Relaxed structures from a DFT study of an adlayer of CHC on Mo/N-terminated β-Mo2N(001)

They can include metastable forms and reference structures, such as a clean host or a free molecule. Learned potentials proposed many of the starting structures, and made any amorphous part.

A slab (C20H10Mo72N36), relaxed in rev-vdW-DF2 with the first 72 atoms held:
138
Lattice="12.0037 0 0 -3.0009 9.0027 0 0 0 27.5" pbc="T T F"
Mo 1.511 1.5 6
Mo 7.512 1.5 6
Mo -1.49 4.501 6
Mo 4.511 4.501 6
Mo 1.51 7.502 6
Mo 7.512 7.502 6
N 0.01 0 6.094
N 6.012 0 6.094
N 3.011 3.001 6.094
N 9.013 3.001 6.094
N 0.01 6.002 6.094
N 6.012 6.002 6.094
Mo 4.511 1.5 6.189
Mo 10.513 1.5 6.189
Mo 1.511 4.501 6.189
Mo 7.512 4.501 6.189
Mo -1.49 7.502 6.189
Mo 4.511 7.502 6.189
Mo 3.011 0 7.997
Mo 9.013 0 7.997
Mo 0.01 3.001 7.997
Mo 6.012 3.001 7.997
Mo 3.011 6.002 7.997
Mo 9.013 6.002 7.997
N 1.511 1.5 8.091
N 7.512 1.5 8.091
N -1.49 4.501 8.091
N 4.511 4.501 8.091
N 1.51 7.502 8.091
N 7.512 7.502 8.091
Mo 0.01 0 8.185
Mo 6.012 0 8.185
Mo 3.011 3.001 8.185
Mo 9.013 3.001 8.185
Mo 0.01 6.002 8.185
Mo 6.012 6.002 8.185
Mo 4.511 1.5 9.993
Mo 10.513 1.5 9.993
Mo 1.511 4.501 9.993
Mo 7.512 4.501 9.993
Mo -1.49 7.502 9.993
Mo 4.511 7.502 9.993
N 3.011 0 10.088
N 9.013 0 10.088
N 0.01 3.001 10.088
N 6.012 3.001 10.088
N 3.011 6.002 10.088
N 9.013 6.002 10.088
Mo 1.511 1.5 10.182
Mo 7.512 1.5 10.182
Mo -1.49 4.501 10.182
Mo 4.511 4.501 10.182
Mo 1.51 7.502 10.182
Mo 7.512 7.502 10.182
Mo 0.01 0 11.99
Mo 6.012 0 11.99
Mo 3.011 3.001 11.99
Mo 9.013 3.001 11.99
Mo 0.01 6.002 11.99
Mo 6.012 6.002 11.99
N 4.511 1.5 12.084
N 10.513 1.5 12.084
N 1.511 4.501 12.084
N 7.512 4.501 12.084
N -1.49 7.502 12.084
N 4.511 7.502 12.084
Mo 3.011 0 12.178
Mo 9.013 0 12.178
Mo 0.01 3.001 12.178
Mo 6.012 3.001 12.178
Mo 3.011 6.002 12.178
Mo 9.013 6.002 12.178
Mo 7.511 1.482 13.885
Mo 10.507 4.471 13.93
Mo 1.47 1.427 14.033
Mo 7.47 7.511 14.013
N 9.03 8.916 14.004
Mo 10.461 1.554 14.124
N 2.956 2.973 14.113
N 8.997 3.01 14.125
Mo 4.539 4.524 14.094
N 6.033 5.986 14.076
Mo 4.557 7.463 14.141
N 3.005 8.991 14.059
Mo 4.388 1.417 14.219
Mo 7.508 4.499 14.176
N 0.002 5.918 14.163
Mo -1.366 7.474 14.208
Mo 1.529 7.512 14.167
Mo 1.415 4.419 14.281
N 7.517 1.515 15.915
Mo 6.028 2.963 15.927
Mo 9.05 0.119 16.015
N 10.319 4.526 15.994
N 7.312 7.456 16.039
N 1.364 1.413 16.103
Mo 3.219 3.328 16.122
Mo 3.147 6.042 16.072
Mo 8.87 8.95 16.053
Mo 3.082 0.271 16.175
N 4.771 4.674 16.17
Mo 5.922 0.251 16.268
Mo -0.204 2.668 16.318
N 1.655 7.698 16.329
C 7.543 4.446 16.45
Mo 0.455 6.162 16.358
C -1.32 7.518 16.363
Mo 9.088 2.787 16.518
C 1.175 4.147 16.487
Mo 8.892 6.133 16.504
C 4.507 7.632 16.504
C 4.615 1.728 16.981
Mo 6.049 6.184 17.032
C 10.544 1.108 17.229
C 10.209 4.68 17.38
C 2.025 4.8 17.405
C 7.226 3.554 17.53
C -2.083 7.854 17.5
C 3.471 1.855 17.705
C 4.196 6.853 17.694
C 9.359 1.141 17.927
C 10.736 3.588 18.03
C 6.161 0.453 18.345
C 7.812 6.325 18.259
C 0.343 6.532 18.419
H 1.971 4.696 18.491
H -1.78 7.843 18.545
H 7.155 3.767 18.598
H 3.83 7.235 18.647
H 3.216 1.827 18.764
H 9.044 0.951 18.952
C 6.732 6.491 18.96
H 10.691 3.429 19.109
C 6.263 0.624 19.556
C 0.338 6.771 19.621
H 6.353 6.729 19.951
H 6.356 0.753 20.616
H 0.326 6.976 20.673

A slab (C20H10Mo72N36), relaxed in rev-vdW-DF2 with the first 72 atoms held:
138
Lattice="12.0037 0 0 -3.0009 9.0027 0 0 0 27.5" pbc="T T F"
Mo 1.511 1.5 6
Mo 7.512 1.5 6
Mo -1.49 4.501 6
Mo 4.511 4.501 6
Mo 1.51 7.502 6
Mo 7.512 7.502 6
N 0.01 0 6.094
N 6.012 0 6.094
N 3.011 3.001 6.094
N 9.013 3.001 6.094
N 0.01 6.002 6.094
N 6.012 6.002 6.094
Mo 4.511 1.5 6.189
Mo 10.513 1.5 6.189
Mo 1.511 4.501 6.189
Mo 7.512 4.501 6.189
Mo -1.49 7.502 6.189
Mo 4.511 7.502 6.189
Mo 3.011 0 7.997
Mo 9.013 0 7.997
Mo 0.01 3.001 7.997
Mo 6.012 3.001 7.997
Mo 3.011 6.002 7.997
Mo 9.013 6.002 7.997
N 1.511 1.5 8.091
N 7.512 1.5 8.091
N -1.49 4.501 8.091
N 4.511 4.501 8.091
N 1.51 7.502 8.091
N 7.512 7.502 8.091
Mo 0.01 0 8.185
Mo 6.012 0 8.185
Mo 3.011 3.001 8.185
Mo 9.013 3.001 8.185
Mo 0.01 6.002 8.185
Mo 6.012 6.002 8.185
Mo 4.511 1.5 9.993
Mo 10.513 1.5 9.993
Mo 1.511 4.501 9.993
Mo 7.512 4.501 9.993
Mo -1.49 7.502 9.993
Mo 4.511 7.502 9.993
N 3.011 0 10.088
N 9.013 0 10.088
N 0.01 3.001 10.088
N 6.012 3.001 10.088
N 3.011 6.002 10.088
N 9.013 6.002 10.088
Mo 1.511 1.5 10.182
Mo 7.512 1.5 10.182
Mo -1.49 4.501 10.182
Mo 4.511 4.501 10.182
Mo 1.51 7.502 10.182
Mo 7.512 7.502 10.182
Mo 0.01 0 11.99
Mo 6.012 0 11.99
Mo 3.011 3.001 11.99
Mo 9.013 3.001 11.99
Mo 0.01 6.002 11.99
Mo 6.012 6.002 11.99
N 4.511 1.5 12.084
N 10.513 1.5 12.084
N 1.511 4.501 12.084
N 7.512 4.501 12.084
N -1.49 7.502 12.084
N 4.511 7.502 12.084
Mo 3.011 0 12.178
Mo 9.013 0 12.178
Mo 0.01 3.001 12.178
Mo 6.012 3.001 12.178
Mo 3.011 6.002 12.178
Mo 9.013 6.002 12.178
Mo 7.496 1.453 13.882
Mo 4.487 4.519 13.867
Mo 1.513 1.492 13.989
N 0.009 5.985 14.046
N -2.973 8.964 14.028
N 3.009 8.972 14.049
Mo 4.448 1.397 14.141
Mo 10.441 1.529 14.142
N 3.001 3.008 14.099
N 8.986 3.003 14.124
N 5.993 5.971 14.093
Mo 7.54 7.495 14.107
Mo 1.512 4.5 14.24
Mo 7.559 4.573 14.217
Mo 1.526 7.488 14.229
Mo 4.524 7.453 14.2
Mo -1.505 4.533 14.264
Mo -1.476 7.457 14.271
N 7.46 1.438 15.897
N 4.64 4.452 15.919
Mo 9.066 0.199 15.993
N 1.514 1.678 15.994
Mo 5.949 2.874 15.973
Mo -0.071 0.25 16.065
Mo 3.163 5.845 16.109
Mo 3.01 0.137 16.212
Mo 9.133 2.959 16.216
Mo 8.936 6.038 16.208
N 7.589 7.71 16.191
Mo 5.85 0.098 16.252
Mo -0.083 2.99 16.27
Mo 3.135 3.014 16.271
Mo -0.086 6.139 16.27
Mo 6.279 6.165 16.342
N 1.511 7.474 16.342
C 7.457 4.372 16.422
N 10.444 4.576 16.407
C 4.49 7.577 16.387
C 1.476 4.544 16.518
C -1.519 7.624 16.672
C 4.567 1.527 17.11
C 10.569 1.454 17.114
C 7.363 3.426 17.471
C 4.62 6.74 17.518
C 2.413 4.478 17.597
C -1.736 8.632 17.599
C 9.405 1.3 17.791
C 3.447 1.625 17.873
C 7.432 6.186 18.094
C 6.102 0.101 18.329
C 0.015 2.997 18.35
C -0.001 6.265 18.353
H 7.353 3.623 18.545
C 8.576 6.2 18.603
H 4.521 7.026 18.564
H 2.173 4.53 18.658
H -1.67 8.613 18.687
H 9.008 1.435 18.794
H 3.185 1.534 18.925
H 9.424 6.213 19.27
C 6.241 0.145 19.547
C 0.061 2.896 19.57
C 0.103 6.45 19.559
H 6.367 0.16 20.61
H 0.113 2.851 20.64
H 0.23 6.567 20.617

A slab (C24H12Mo72N36), relaxed in rev-vdW-DF2 with the first 72 atoms held:
144
Lattice="12.0037 0 0 -3.0009 9.0027 0 0 0 27.5" pbc="T T F"
Mo 1.511 1.5 6
Mo 7.512 1.5 6
Mo -1.49 4.501 6
Mo 4.511 4.501 6
Mo 1.51 7.502 6
Mo 7.512 7.502 6
N 0.01 0 6.094
N 6.012 0 6.094
N 3.011 3.001 6.094
N 9.013 3.001 6.094
N 0.01 6.002 6.094
N 6.012 6.002 6.094
Mo 4.511 1.5 6.189
Mo 10.513 1.5 6.189
Mo 1.511 4.501 6.189
Mo 7.512 4.501 6.189
Mo -1.49 7.502 6.189
Mo 4.511 7.502 6.189
Mo 3.011 0 7.997
Mo 9.013 0 7.997
Mo 0.01 3.001 7.997
Mo 6.012 3.001 7.997
Mo 3.011 6.002 7.997
Mo 9.013 6.002 7.997
N 1.511 1.5 8.091
N 7.512 1.5 8.091
N -1.49 4.501 8.091
N 4.511 4.501 8.091
N 1.51 7.502 8.091
N 7.512 7.502 8.091
Mo 0.01 0 8.185
Mo 6.012 0 8.185
Mo 3.011 3.001 8.185
Mo 9.013 3.001 8.185
Mo 0.01 6.002 8.185
Mo 6.012 6.002 8.185
Mo 4.511 1.5 9.993
Mo 10.513 1.5 9.993
Mo 1.511 4.501 9.993
Mo 7.512 4.501 9.993
Mo -1.49 7.502 9.993
Mo 4.511 7.502 9.993
N 3.011 0 10.088
N 9.013 0 10.088
N 0.01 3.001 10.088
N 6.012 3.001 10.088
N 3.011 6.002 10.088
N 9.013 6.002 10.088
Mo 1.511 1.5 10.182
Mo 7.512 1.5 10.182
Mo -1.49 4.501 10.182
Mo 4.511 4.501 10.182
Mo 1.51 7.502 10.182
Mo 7.512 7.502 10.182
Mo 0.01 0 11.99
Mo 6.012 0 11.99
Mo 3.011 3.001 11.99
Mo 9.013 3.001 11.99
Mo 0.01 6.002 11.99
Mo 6.012 6.002 11.99
N 4.511 1.5 12.084
N 10.513 1.5 12.084
N 1.511 4.501 12.084
N 7.512 4.501 12.084
N -1.49 7.502 12.084
N 4.511 7.502 12.084
Mo 3.011 0 12.178
Mo 9.013 0 12.178
Mo 0.01 3.001 12.178
Mo 6.012 3.001 12.178
Mo 3.011 6.002 12.178
Mo 9.013 6.002 12.178
Mo 7.52 1.483 13.899
Mo 4.525 4.497 13.932
Mo -1.474 4.555 13.904
Mo 7.491 7.459 13.903
Mo 1.515 1.487 14.046
N 3.002 3.009 14.035
Mo 1.519 7.471 13.975
N -2.979 8.962 13.997
N 6.008 0 14.083
Mo 10.476 1.507 14.139
N 9.023 3.022 14.137
N 0.023 5.992 14.09
N 6.013 5.977 14.092
Mo 4.543 1.507 14.199
Mo 1.487 4.47 14.245
Mo -1.472 7.485 14.233
Mo 4.534 7.471 14.168
Mo 7.545 4.529 14.269
N 7.442 1.572 15.926
N -1.427 4.382 15.894
N 4.497 4.492 15.95
N 7.381 7.605 15.919
Mo 9.05 0.143 15.977
Mo 11.914 0.16 15.996
N 1.595 7.556 16.041
N 1.471 1.474 16.1
Mo 3.064 2.906 16.129
Mo 3.074 5.946 16.113
Mo 3.071 0.06 16.179
Mo 8.751 6.227 16.212
Mo 5.971 0.268 16.346
Mo 9.215 2.846 16.425
C -1.529 7.524 16.401
Mo 5.915 3.1 16.482
C 1.471 4.455 16.485
C 7.668 4.456 16.517
C 4.516 7.592 16.474
Mo -0.048 2.845 16.575
C 4.53 1.5 17.131
Mo 5.991 6.093 17.078
C 10.56 1.238 17.191
C -1.077 4.873 17.164
Mo 0.485 6.439 17.279
C 7.675 3.527 17.625
C 1.972 5.026 17.703
C 4.158 6.875 17.675
C -0.99 7.903 17.664
C 3.353 1.501 17.791
C 9.391 1.108 17.868
C 10.422 3.832 17.972
C 7.98 6.585 18.08
C 5.376 4.598 18.295
C 6.241 0.406 18.404
C 0.551 2.454 18.552
H 2.258 4.545 18.639
H 3.762 7.211 18.63
H -1.518 8.196 18.575
H 7.722 3.804 18.679
H 2.922 1.498 18.786
C 5.137 3.465 18.763
C 6.948 6.805 18.827
H 9.041 1.128 18.899
H 10.478 3.773 19.058
C 0.766 6.755 19.256
H 4.995 2.646 19.446
C 6.356 0.494 19.626
C 0.778 2.193 19.728
H 6.63 7.114 19.818
C 0.987 6.998 20.441
H 6.485 0.523 20.69
H 0.989 1.98 20.757
H 1.159 7.203 21.478

A slab (C24H12Mo72N36), relaxed in rev-vdW-DF2 with the first 72 atoms held:
144
Lattice="12.0037 0 0 -3.0009 9.0027 0 0 0 27.5" pbc="T T F"
Mo 1.511 1.5 6
Mo 7.512 1.5 6
Mo -1.49 4.501 6
Mo 4.511 4.501 6
Mo 1.51 7.502 6
Mo 7.512 7.502 6
N 0.01 0 6.094
N 6.012 0 6.094
N 3.011 3.001 6.094
N 9.013 3.001 6.094
N 0.01 6.002 6.094
N 6.012 6.002 6.094
Mo 4.511 1.5 6.189
Mo 10.513 1.5 6.189
Mo 1.511 4.501 6.189
Mo 7.512 4.501 6.189
Mo -1.49 7.502 6.189
Mo 4.511 7.502 6.189
Mo 3.011 0 7.997
Mo 9.013 0 7.997
Mo 0.01 3.001 7.997
Mo 6.012 3.001 7.997
Mo 3.011 6.002 7.997
Mo 9.013 6.002 7.997
N 1.511 1.5 8.091
N 7.512 1.5 8.091
N -1.49 4.501 8.091
N 4.511 4.501 8.091
N 1.51 7.502 8.091
N 7.512 7.502 8.091
Mo 0.01 0 8.185
Mo 6.012 0 8.185
Mo 3.011 3.001 8.185
Mo 9.013 3.001 8.185
Mo 0.01 6.002 8.185
Mo 6.012 6.002 8.185
Mo 4.511 1.5 9.993
Mo 10.513 1.5 9.993
Mo 1.511 4.501 9.993
Mo 7.512 4.501 9.993
Mo -1.49 7.502 9.993
Mo 4.511 7.502 9.993
N 3.011 0 10.088
N 9.013 0 10.088
N 0.01 3.001 10.088
N 6.012 3.001 10.088
N 3.011 6.002 10.088
N 9.013 6.002 10.088
Mo 1.511 1.5 10.182
Mo 7.512 1.5 10.182
Mo -1.49 4.501 10.182
Mo 4.511 4.501 10.182
Mo 1.51 7.502 10.182
Mo 7.512 7.502 10.182
Mo 0.01 0 11.99
Mo 6.012 0 11.99
Mo 3.011 3.001 11.99
Mo 9.013 3.001 11.99
Mo 0.01 6.002 11.99
Mo 6.012 6.002 11.99
N 4.511 1.5 12.084
N 10.513 1.5 12.084
N 1.511 4.501 12.084
N 7.512 4.501 12.084
N -1.49 7.502 12.084
N 4.511 7.502 12.084
Mo 3.011 0 12.178
Mo 9.013 0 12.178
Mo 0.01 3.001 12.178
Mo 6.012 3.001 12.178
Mo 3.011 6.002 12.178
Mo 9.013 6.002 12.178
Mo 7.503 1.477 13.885
Mo -1.492 4.478 13.853
Mo 1.538 7.512 13.947
Mo 7.491 7.5 13.925
Mo 4.485 4.469 13.962
N -0.019 5.968 14.037
N -2.979 8.966 14.036
N 5.997 0.01 14.109
Mo 1.52 1.479 14.054
Mo 10.421 1.469 14.104
N 2.98 3.02 14.107
N 9.015 3.002 14.135
Mo 4.442 1.48 14.208
Mo 1.459 4.468 14.227
N 6.017 5.972 14.173
Mo 4.458 7.419 14.189
Mo 7.552 4.499 14.251
Mo -1.515 7.391 14.268
N 7.482 1.546 15.923
N -1.305 4.091 15.851
Mo 2.962 6.077 15.948
Mo 3.078 0.024 16.018
Mo 9.002 0.14 15.978
N 1.639 7.629 16.015
N 7.353 7.613 15.964
Mo -0.032 0.166 16.083
N 1.567 1.491 16.101
N 4.41 4.506 16.103
Mo 6.071 3.013 16.162
Mo 0.136 6.223 16.211
C 1.492 4.482 16.323
C 4.376 7.748 16.418
Mo 5.837 0.358 16.507
Mo 9.219 2.776 16.491
C 7.709 4.497 16.478
Mo 5.822 6.111 16.465
C -1.525 7.525 16.486
Mo 0.052 2.756 16.748
Mo 8.611 6.371 16.719
Mo 3.447 2.469 16.781
C -1.159 4.751 17.091
C 10.559 1.145 17.209
C 5.002 4.5 17.424
C 1.962 3.863 17.476
C 4.064 6.893 17.503
C 7.596 3.545 17.552
C -2.235 7.905 17.644
C 4.303 0.605 17.727
C 9.393 1.046 17.895
C 10.339 3.85 18.019
C 4.804 3.349 18.127
C 6.863 6.447 18.195
C 3.194 1.022 18.298
C 0.481 6.508 18.265
C 6.414 0.695 18.485
H 1.861 4.315 18.468
H 7.474 3.805 18.606
H 3.988 7.141 18.562
H -1.831 8.058 18.644
C 0.309 2.303 18.778
H 9.057 0.99 18.926
C 7.924 6.566 18.877
H 5.218 3.117 19.106
H 10.347 3.968 19.102
H 2.57 0.856 19.172
C 0.681 6.654 19.467
C 6.676 0.793 19.681
H 8.444 6.841 19.782
C 0.397 2.01 19.965
H 0.894 6.789 20.508
H 6.94 0.869 20.716
H 0.486 1.774 21.006

A slab (C24H12Mo72N36), relaxed in rev-vdW-DF2 with the first 72 atoms held:
144
Lattice="12.0037 0 0 -3.0009 9.0027 0 0 0 27.5" pbc="T T F"
Mo 1.511 1.5 6
Mo 7.512 1.5 6
Mo -1.49 4.501 6
Mo 4.511 4.501 6
Mo 1.51 7.502 6
Mo 7.512 7.502 6
N 0.01 0 6.094
N 6.012 0 6.094
N 3.011 3.001 6.094
N 9.013 3.001 6.094
N 0.01 6.002 6.094
N 6.012 6.002 6.094
Mo 4.511 1.5 6.189
Mo 10.513 1.5 6.189
Mo 1.511 4.501 6.189
Mo 7.512 4.501 6.189
Mo -1.49 7.502 6.189
Mo 4.511 7.502 6.189
Mo 3.011 0 7.997
Mo 9.013 0 7.997
Mo 0.01 3.001 7.997
Mo 6.012 3.001 7.997
Mo 3.011 6.002 7.997
Mo 9.013 6.002 7.997
N 1.511 1.5 8.091
N 7.512 1.5 8.091
N -1.49 4.501 8.091
N 4.511 4.501 8.091
N 1.51 7.502 8.091
N 7.512 7.502 8.091
Mo 0.01 0 8.185
Mo 6.012 0 8.185
Mo 3.011 3.001 8.185
Mo 9.013 3.001 8.185
Mo 0.01 6.002 8.185
Mo 6.012 6.002 8.185
Mo 4.511 1.5 9.993
Mo 10.513 1.5 9.993
Mo 1.511 4.501 9.993
Mo 7.512 4.501 9.993
Mo -1.49 7.502 9.993
Mo 4.511 7.502 9.993
N 3.011 0 10.088
N 9.013 0 10.088
N 0.01 3.001 10.088
N 6.012 3.001 10.088
N 3.011 6.002 10.088
N 9.013 6.002 10.088
Mo 1.511 1.5 10.182
Mo 7.512 1.5 10.182
Mo -1.49 4.501 10.182
Mo 4.511 4.501 10.182
Mo 1.51 7.502 10.182
Mo 7.512 7.502 10.182
Mo 0.01 0 11.99
Mo 6.012 0 11.99
Mo 3.011 3.001 11.99
Mo 9.013 3.001 11.99
Mo 0.01 6.002 11.99
Mo 6.012 6.002 11.99
N 4.511 1.5 12.084
N 10.513 1.5 12.084
N 1.511 4.501 12.084
N 7.512 4.501 12.084
N -1.49 7.502 12.084
N 4.511 7.502 12.084
Mo 3.011 0 12.178
Mo 9.013 0 12.178
Mo 0.01 3.001 12.178
Mo 6.012 3.001 12.178
Mo 3.011 6.002 12.178
Mo 9.013 6.002 12.178
Mo 7.517 1.476 13.872
Mo -1.487 4.515 13.883
Mo 4.495 4.493 13.921
Mo 1.513 7.516 13.884
Mo 7.483 7.515 13.946
N -2.962 8.946 14.025
Mo 1.502 1.481 14.058
Mo 10.45 1.466 14.116
N 3.026 2.988 14.09
N 9.052 3.013 14.135
N 0.052 5.952 14.14
Mo 4.549 7.481 14.138
N 3.015 8.988 14.101
Mo 4.453 1.445 14.222
N 6.041 5.962 14.161
Mo -1.484 7.366 14.194
Mo 1.516 4.422 14.256
Mo 7.558 4.482 14.284
Mo 9.037 0.136 15.945
N 7.492 1.521 15.902
N -1.275 4.294 15.926
Mo 3.118 0.015 15.983
N 4.452 4.507 16.037
Mo 2.901 6.051 15.956
N 1.562 7.563 15.978
N 7.387 7.594 15.991
Mo -0.026 0.097 16.064
N 1.54 1.455 16.111
Mo 6.026 2.962 16.17
C -1.467 7.43 16.337
C 4.42 7.675 16.34
Mo 9.205 2.769 16.443
Mo 0.263 5.943 16.421
Mo 5.897 0.288 16.454
C 1.714 4.18 16.451
C 7.696 4.411 16.509
Mo 5.914 6.049 16.454
Mo 3.297 2.529 16.599
Mo 0.002 2.751 16.633
Mo 8.649 6.263 16.616
C 10.597 1.126 17.22
C -1.146 4.658 17.297
C 4.972 4.478 17.383
C 1.997 5.064 17.501
C 4.169 6.87 17.457
C -2.14 7.792 17.525
C 4.346 0.675 17.604
C 7.544 3.439 17.562
C 9.41 1.018 17.865
C 4.617 3.338 18.047
C 3.193 1.016 18.131
C 10.273 3.667 18.054
C 6.961 6.349 18.19
C 0.37 6.624 18.409
C 6.431 0.602 18.456
H 4.074 7.115 18.513
H -1.719 7.894 18.523
C 0.618 2.549 18.625
H 7.45 3.684 18.623
H 2.072 4.879 18.569
C 8.043 6.444 18.834
H 9.03 0.996 18.883
H 2.596 0.843 19.021
H 4.962 3.046 19.039
H 10.313 3.582 19.138
C 0.466 7.01 19.568
C 6.66 0.721 19.657
H 8.626 6.686 19.709
C 0.861 2.506 19.826
H 0.584 7.37 20.57
H 6.896 0.814 20.698
H 1.095 2.473 20.871

A slab (C26H13Mo72N36), relaxed in rev-vdW-DF2 with the first 72 atoms held:
147
Lattice="12.0037 0 0 -3.0009 9.0027 0 0 0 27.5" pbc="T T F"
Mo 1.511 1.5 6
Mo 7.512 1.5 6
Mo -1.49 4.501 6
Mo 4.511 4.501 6
Mo 1.51 7.502 6
Mo 7.512 7.502 6
N 0.01 0 6.094
N 6.012 0 6.094
N 3.011 3.001 6.094
N 9.013 3.001 6.094
N 0.01 6.002 6.094
N 6.012 6.002 6.094
Mo 4.511 1.5 6.189
Mo 10.513 1.5 6.189
Mo 1.511 4.501 6.189
Mo 7.512 4.501 6.189
Mo -1.49 7.502 6.189
Mo 4.511 7.502 6.189
Mo 3.011 0 7.997
Mo 9.013 0 7.997
Mo 0.01 3.001 7.997
Mo 6.012 3.001 7.997
Mo 3.011 6.002 7.997
Mo 9.013 6.002 7.997
N 1.511 1.5 8.091
N 7.512 1.5 8.091
N -1.49 4.501 8.091
N 4.511 4.501 8.091
N 1.51 7.502 8.091
N 7.512 7.502 8.091
Mo 0.01 0 8.185
Mo 6.012 0 8.185
Mo 3.011 3.001 8.185
Mo 9.013 3.001 8.185
Mo 0.01 6.002 8.185
Mo 6.012 6.002 8.185
Mo 4.511 1.5 9.993
Mo 10.513 1.5 9.993
Mo 1.511 4.501 9.993
Mo 7.512 4.501 9.993
Mo -1.49 7.502 9.993
Mo 4.511 7.502 9.993
N 3.011 0 10.088
N 9.013 0 10.088
N 0.01 3.001 10.088
N 6.012 3.001 10.088
N 3.011 6.002 10.088
N 9.013 6.002 10.088
Mo 1.511 1.5 10.182
Mo 7.512 1.5 10.182
Mo -1.49 4.501 10.182
Mo 4.511 4.501 10.182
Mo 1.51 7.502 10.182
Mo 7.512 7.502 10.182
Mo 0.01 0 11.99
Mo 6.012 0 11.99
Mo 3.011 3.001 11.99
Mo 9.013 3.001 11.99
Mo 0.01 6.002 11.99
Mo 6.012 6.002 11.99
N 4.511 1.5 12.084
N 10.513 1.5 12.084
N 1.511 4.501 12.084
N 7.512 4.501 12.084
N -1.49 7.502 12.084
N 4.511 7.502 12.084
Mo 3.011 0 12.178
Mo 9.013 0 12.178
Mo 0.01 3.001 12.178
Mo 6.012 3.001 12.178
Mo 3.011 6.002 12.178
Mo 9.013 6.002 12.178
Mo 7.554 1.478 13.864
Mo -1.503 4.529 13.948
N 3.024 3.01 14.034
Mo 4.549 4.499 13.989
Mo 1.53 7.473 13.95
Mo 7.497 7.486 13.967
N -2.96 8.986 14.008
Mo 1.479 1.554 14.081
N 9.02 3.018 14.075
N 0.016 6.001 14.111
N 5.999 5.998 14.085
N 3.013 9 14.059
Mo 4.483 1.429 14.236
Mo 10.508 1.535 14.175
Mo 1.458 4.534 14.241
Mo 7.52 4.521 14.224
Mo -1.48 7.428 14.194
Mo 4.536 7.482 14.209
N 7.518 1.446 15.893
Mo 6.061 2.931 15.939
Mo 0.041 0.105 16.039
Mo 9.119 0.051 15.954
N 10.418 4.281 15.982
N 4.56 4.469 16.039
N 1.502 7.538 16
N 7.457 7.589 16.015
N 1.501 1.568 16.13
Mo 2.88 3.159 16.122
Mo 8.651 6.094 16.178
Mo 5.956 0.166 16.261
Mo 3.052 5.899 16.34
C 4.573 7.505 16.278
C -1.566 7.357 16.393
Mo 9.177 2.624 16.506
C 7.679 4.284 16.518
C 1.21 4.625 16.514
Mo -0.155 2.846 16.613
Mo -0.007 8.983 16.57
C 4.499 1.589 16.737
C 10.633 1.078 17.226
C -1.41 4.73 17.321
Mo 0.005 6.328 17.318
Mo 5.903 5.207 17.383
C 2.022 7.537 17.377
C 7.167 3.538 17.648
C 2.148 4.581 17.625
C 4.757 6.954 17.555
C -1.675 8.191 17.605
C 3.589 1.92 17.715
C 9.465 0.932 17.904
C 10.216 3.615 18.073
C 7.96 6.286 18.135
C 0.938 7.948 18.231
C 6.386 0.568 18.291
H 4.546 7.515 18.47
C 0.471 2.37 18.553
H 7.568 3.13 18.577
H -2.008 7.919 18.607
H 1.973 4.378 18.682
H 3.734 2.017 18.791
H 9.137 0.761 18.928
H 10.296 3.54 19.156
C 5.135 4.603 19.161
C 7.289 6.319 19.178
C -0.24 5.931 19.31
H 1.068 8.23 19.273
C 6.514 0.781 19.491
C 0.809 2.046 19.684
C 4.621 4.235 20.216
H 6.92 6.41 20.182
H 6.638 0.986 20.537
C -0.383 5.704 20.508
H 1.133 1.769 20.668
H 4.144 3.919 21.122
H -0.504 5.487 21.549
